Relaxed structures: Pm-3m BaNbO3(100) on Fm-3m Co(100)

2 cells of BaNbO3(100) on 5 of Co(100), with [01-1] along [01-3]; the film is strained by −4.2% and −4.2% in the plane and +3.0% along its normal. The learned potential PET-MAD placed the film on the substrate, for up to three pairs of terminations. DFT then relaxed up to 6 Å on each side of the interface, with the rest of the substrate held and the rest of the film rigid, and the same atoms of each slab alone.

The interface (6 Ba, 35 Co, 6 Nb and 18 O atoms), relaxed in r2SCAN+rVV10:
65
Lattice="2.4765 4.953 0 -4.953 2.4765 0 0 0 38.4" pbc="T T F"
Co 0 0 7.178
Co -2.477 2.477 7.178
Co 0 2.477 7.178
Co -2.477 4.953 7.178
Co 0 4.953 7.178
Co -1.238 1.238 8.929
Co -3.715 3.715 8.929
Co -1.238 3.715 8.929
Co 1.238 3.715 8.929
Co -1.238 6.191 8.929
Co 0 0 10.68
Co -2.477 2.477 10.68
Co 0 2.477 10.68
Co -2.477 4.953 10.68
Co 0 4.953 10.68
Co -1.238 1.238 12.431
Co -3.715 3.715 12.431
Co -1.238 3.715 12.431
Co 1.238 3.715 12.431
Co -1.238 6.191 12.431
Co -2.48 2.481 14.178
Co 0.003 2.479 14.178
Co -2.478 4.953 14.174
Co -0.005 4.951 14.177
Co -2.475 7.426 14.177
Co -1.24 1.239 15.872
Co -3.707 3.711 15.916
Co -1.234 3.727 15.915
Co 1.231 3.705 15.915
Co -1.252 6.198 15.915
Co 0.012 0.025 17.632
Co -2.495 2.453 17.629
Co -0.028 2.497 17.628
Co 0.021 4.942 17.633
Co -2.48 4.953 17.67
Nb -3.708 2.462 19.857
Nb 0.003 3.693 19.857
O 0.651 1.787 20.491
O -1.801 3.112 20.492
O 1.803 4.289 20.481
O -0.649 5.613 20.481
Ba -1.238 1.222 22.3
Ba -2.476 4.941 22.324
O -3.716 2.464 22.94
O -0.001 3.702 22.94
Nb -3.717 2.464 24.8
Nb -0.002 3.702 24.8
O 0.616 1.845 24.999
O -1.86 3.085 24.999
O 1.856 4.321 24.999
O -0.621 5.56 24.999
Ba -1.24 1.225 27.018
O -3.717 2.466 27.035
O -0.002 3.704 27.035
Ba -2.479 4.94 27.018
Nb -3.715 2.466 29.145
Nb 0 3.704 29.145
O 0.618 1.846 29.154
O -1.859 3.086 29.155
O 1.856 4.324 29.155
O -0.621 5.561 29.154
Ba -1.235 1.229 31.231
O -3.718 2.463 31.225
O -0.003 3.701 31.225
Ba -2.474 4.944 31.231

The strained slab of Pm-3m BaNbO3(100) alone (6 Ba, 6 Nb and 18 O atoms), relaxed in r2SCAN+rVV10:
30
Lattice="2.4765 4.953 0 -4.953 2.4765 0 0 0 24" pbc="T T F"
O 0.618 1.85 6.757
Nb -3.716 2.469 6.846
O -1.859 3.088 6.758
Nb -0.001 3.707 6.846
O 1.856 4.327 6.758
O -0.621 5.565 6.757
Ba -1.24 1.23 8.795
O -3.716 2.468 8.836
O -0.002 3.707 8.836
Ba -2.478 4.945 8.795
O 0.618 1.849 10.947
O -1.859 3.087 10.947
O 1.855 4.325 10.947
O -0.621 5.564 10.947
Nb -3.717 2.468 10.954
Nb -0.002 3.706 10.954
Ba -1.24 1.228 13.038
Ba -2.478 4.943 13.038
O -3.716 2.469 13.055
O -0.002 3.707 13.055
O 0.618 1.849 15.174
Nb -3.715 2.469 15.165
O -1.859 3.089 15.175
Nb 0 3.707 15.165
O 1.856 4.327 15.175
O -0.62 5.564 15.174
O -3.717 2.466 17.245
O -0.002 3.704 17.245
Ba -1.235 1.232 17.251
Ba -2.473 4.947 17.251

The interface (6 Ba, 35 Co, 6 Nb and 18 O atoms), relaxed in r2SCAN+rVV10:
65
Lattice="2.4765 4.953 0 -4.953 2.4765 0 0 0 38.4" pbc="T T F"
Co 0 0 7.079
Co -2.477 2.477 7.079
Co 0 2.477 7.079
Co -2.477 4.953 7.079
Co 0 4.953 7.079
Co -1.238 1.238 8.83
Co -3.715 3.715 8.83
Co -1.238 3.715 8.83
Co 1.238 3.715 8.83
Co -1.238 6.191 8.83
Co 0 0 10.581
Co -2.477 2.477 10.581
Co 0 2.477 10.581
Co -2.477 4.953 10.581
Co 0 4.953 10.581
Co -1.238 1.238 12.332
Co -3.715 3.715 12.332
Co -1.238 3.715 12.332
Co 1.238 3.715 12.332
Co -1.238 6.191 12.332
Co -2.478 2.473 14.068
Co 0.002 2.474 14.067
Co -2.481 4.952 14.067
Co 0.001 4.956 14.067
Co 2.473 4.952 14.065
Co -1.235 1.231 15.826
Co -3.728 3.711 15.816
Co -1.24 3.713 15.79
Co 1.241 3.72 15.818
Co -1.245 6.197 15.812
Co -2.472 2.494 17.491
Co -0.009 2.495 17.513
Co -2.469 4.934 17.486
Co -0.028 4.945 17.504
Co -2.473 7.418 17.591
Ba -2.159 1.253 20.474
Ba -3.397 4.961 20.49
O -4.654 2.484 20.952
O -0.918 3.724 20.967
Nb -4.644 2.485 22.858
Nb -0.927 3.724 22.864
O -0.326 1.86 22.971
O -2.793 3.122 22.963
O 0.935 4.325 22.977
O -1.532 5.587 22.968
Ba -2.168 1.247 25.01
O -4.642 2.485 25.032
O -0.931 3.723 25.035
Ba -3.406 4.961 25.01
O -0.311 1.866 27.134
Nb -4.644 2.485 27.124
O -2.788 3.107 27.135
Nb -0.93 3.723 27.124
O 0.927 4.345 27.135
O -1.55 5.58 27.134
Ba -2.171 1.246 29.249
O -4.647 2.484 29.246
O -0.932 3.723 29.246
Ba -3.409 4.961 29.249
Nb -4.647 2.488 31.239
Nb -0.933 3.726 31.239
O -0.312 1.868 31.329
O -2.79 3.106 31.331
O 0.925 4.345 31.331
O -1.55 5.583 31.329

The strained slab of Pm-3m BaNbO3(100) alone (6 Ba, 6 Nb and 18 O atoms), relaxed in r2SCAN+rVV10:
30
Lattice="2.4765 4.953 0 -4.953 2.4765 0 0 0 24" pbc="T T F"
Ba -2.168 1.249 6.678
Ba -3.406 4.964 6.678
O -4.645 2.487 6.788
O -0.93 3.725 6.788
O -0.311 1.868 8.825
Nb -4.644 2.487 8.816
O -2.787 3.106 8.825
Nb -0.93 3.725 8.816
O 0.928 4.345 8.825
O -1.549 5.583 8.825
Ba -2.168 1.249 10.948
O -4.644 2.487 10.947
O -0.93 3.725 10.947
Ba -3.406 4.964 10.948
Nb -4.644 2.487 13.043
Nb -0.929 3.725 13.043
O -0.311 1.868 13.053
O -2.788 3.109 13.054
O 0.927 4.347 13.054
O -1.549 5.582 13.053
Ba -2.171 1.248 15.169
O -4.647 2.486 15.165
O -0.932 3.725 15.165
Ba -3.409 4.963 15.169
O -0.312 1.87 17.248
Nb -4.647 2.49 17.158
O -2.79 3.108 17.25
Nb -0.932 3.728 17.158
O 0.925 4.347 17.25
O -1.55 5.585 17.248
